Relaxed surfaces of AlWO4 (C2/m)

Miller indices refer to the conventional cell with roughly a = 9.1 Å, b = 5.7 Å, c = 4.5 Å, beta = 92.3°. A slab's termination, or an adsorbate's site, needn't be the most stable one. Unless it was free, the lattice is the bulk crystal's, which may come from another functional.

A (20-1) slab (16 Al, 64 O and 16 W atoms), relaxed in r2SCAN+U:
96
Lattice="6.9346 0 0 -2.2059 10.431 0 0 0 27.5822" pbc="T T F"
O 2.312 4.386 7.082
O 4.676 9.601 7.082
O 0.707 1.969 7.299
O 3.071 7.185 7.299
W 0.145 0.522 8.452
O 5.339 1.395 8.463
O 3.199 2.416 8.53
W 1.424 3.345 8.452
O -0.378 4.079 8.463
O 4.378 5.016 8.53
W 2.509 5.738 8.452
O 0.769 6.61 8.463
O -1.371 7.632 8.53
W 3.789 8.561 8.452
O 1.986 9.295 8.463
O -0.192 10.232 8.53
Al 4.871 3.225 8.673
Al 0.301 8.441 8.673
Al 3.633 0.643 8.847
Al -0.938 5.858 8.847
O 0.87 1.895 9.826
O 3.234 7.111 9.826
O 2.039 4.509 9.963
O 4.403 9.725 9.963
O 4.955 3.187 10.471
O 0.384 8.403 10.471
O 3.733 0.598 10.66
O -0.837 5.813 10.66
Al 0.902 1.881 11.677
Al 3.267 7.096 11.677
O 1.416 0.045 11.854
O 6.084 1.124 11.857
O 2.622 2.704 11.854
O 0.316 3.698 11.857
Al 2.032 4.513 11.875
O 3.78 5.261 11.854
O 1.513 6.34 11.857
O 4.986 7.92 11.854
O 2.68 8.914 11.857
Al 4.396 9.728 11.875
W 4.393 2.006 11.959
W 5.473 4.388 11.959
W -0.177 7.221 11.959
W 0.903 9.604 11.959
O 3.766 0.582 13.241
O -0.804 5.798 13.241
O 4.917 3.204 13.438
O 0.347 8.42 13.438
O 0.896 1.884 13.617
O 3.26 7.099 13.617
O 2.047 4.506 13.814
O 4.411 9.721 13.814
W 0.34 0.7 15.097
W 1.42 3.082 15.096
W 2.704 5.916 15.097
W 3.784 8.298 15.096
Al 3.781 0.576 15.18
O 5.497 1.39 15.198
O 3.191 2.384 15.202
O -0.27 3.964 15.198
O 4.397 5.043 15.202
Al -0.789 5.791 15.18
O 0.927 6.606 15.198
O -1.379 7.599 15.202
O 2.094 9.18 15.198
O -0.173 10.259 15.202
Al 4.911 3.207 15.378
Al 0.34 8.423 15.378
O 2.08 4.491 16.395
O 4.444 9.706 16.395
O 0.858 1.901 16.584
O 3.223 7.116 16.584
O 3.774 0.579 17.093
O -0.796 5.794 17.093
O 4.943 3.193 17.229
O 0.373 8.408 17.229
Al 2.18 4.445 18.209
Al 4.545 9.661 18.209
Al 0.942 1.863 18.382
Al 3.307 7.078 18.382
O 1.435 0.072 18.526
O 2.614 2.672 18.526
O 3.8 5.288 18.526
O 4.978 7.888 18.526
O 6.191 1.009 18.593
W 4.389 1.743 18.603
O 0.474 3.694 18.593
W 5.668 4.566 18.604
O 1.621 6.224 18.593
W -0.182 6.958 18.603
O 2.838 8.909 18.593
W 1.098 9.781 18.604
O 5.106 3.119 19.756
O 0.536 8.335 19.756
O 3.501 0.703 19.974
O -1.069 5.918 19.974

A (31-1) slab (10 Al, 40 O and 10 W atoms), relaxed in r2SCAN+U:
60
Lattice="6.9346 0 0 0.5158 7.3038 0 0 0 26.7999" pbc="T T F"
O 5.749 1.568 7.368
O 7.069 3.91 7.622
W 5.339 3.611 8.194
O 3.364 2.72 8.338
Al 1.661 3.325 8.334
O 4.549 5.206 8.628
O 7.396 6.708 8.8
O 1.186 1.717 8.901
W 6.206 1.122 9.038
O 4.497 0.438 9.55
Al 2.859 1.255 9.511
O 1.721 4.374 9.737
O 5.808 2.837 9.931
O 2.836 6.828 10.067
Al 4.563 6.058 10.282
W 1.128 6.089 10.555
O 6.297 5.366 10.794
O 6.924 0.55 11.06
O 2.871 2.085 11.109
O 4.018 4.508 11.244
W 2.238 3.941 11.64
Al 5.731 3.814 11.686
O 0.547 3.123 11.958
O 4.579 6.962 12.052
O 5.216 2.168 12.441
O 1.677 5.679 12.412
Al 6.962 1.432 12.684
W 3.526 1.384 12.893
O 1.752 0.771 13.169
O 2.902 3.257 13.414
O 5.738 4.685 13.386
O 6.889 7.171 13.631
W 5.115 6.557 13.907
Al 1.678 6.51 14.116
O 6.964 2.263 14.388
O 3.425 5.774 14.359
O 4.062 0.98 14.748
O 1.159 4.819 14.842
Al 2.91 4.127 15.114
W 6.403 4 15.16
O 4.622 3.434 15.556
O 1.2 0.088 15.74
O 5.769 5.856 15.691
O 2.344 2.575 16.005
W 0.578 1.853 16.245
Al 4.077 1.884 16.518
O 5.804 1.114 16.733
O 2.832 5.104 16.869
O 6.92 3.568 17.062
O 3.628 0.2 17.25
Al 5.781 6.686 17.288
W 2.435 6.819 17.761
O 0.52 6.225 17.899
O 1.245 1.233 18
O 4.092 2.736 18.172
Al 6.979 4.617 18.466
O 5.277 5.222 18.462
W 3.301 4.331 18.606
O 1.572 4.031 19.178
O 2.891 6.374 19.432

A (11-1) slab (8 Al, 32 O and 8 W atoms), relaxed in r2SCAN+U:
48
Lattice="5.3817 0 0 2.1777 6.5838 0 0 0 27.4841" pbc="T T F"
O 2.203 0.956 7.336
O 4.808 1.602 7.638
W 3.03 2.466 8.012
O 1.629 3.679 8.037
O 4.247 4.16 8.14
Al 4.191 5.967 8.194
O 5.762 5.971 9.029
W 4.589 1.006 9.445
Al 5.839 4.133 9.367
O 2.956 6.334 9.382
O 2.916 2.048 9.843
O 5.719 2.378 10.082
O 1.839 4.24 10.733
O 4.598 4.54 10.886
Al 1.749 2.431 11.34
W 2.985 5.632 11.32
O 4.626 0.274 11.407
O 1.903 0.576 11.732
O 3.335 2.517 12.374
Al 3.465 0.673 12.816
O 6.006 2.815 12.763
W 4.41 4.044 12.803
O 2.785 5.121 13.199
O 5.568 5.434 13.386
O 4.88 0.737 14.099
O 2.282 1.05 14.285
W 6.038 2.128 14.681
O 4.442 3.356 14.721
Al 6.984 5.499 14.668
O 1.732 3.654 15.11
O 3.164 5.596 15.752
Al 3.318 3.74 16.144
O 5.823 5.897 16.077
W 2.082 0.54 16.164
O 5.851 1.632 16.598
O 3.228 1.932 16.751
O 4.729 3.793 17.402
O 2.151 4.123 17.641
W 5.859 5.165 18.039
Al 4.609 2.038 18.117
O 4.289 6.421 18.102
O 4.687 0.2 18.455
Al 0.875 0.204 19.29
O 0.819 2.012 19.344
O 3.438 2.492 19.447
W 2.037 3.705 19.472
O 5.641 4.569 19.846
O 2.864 5.216 20.148
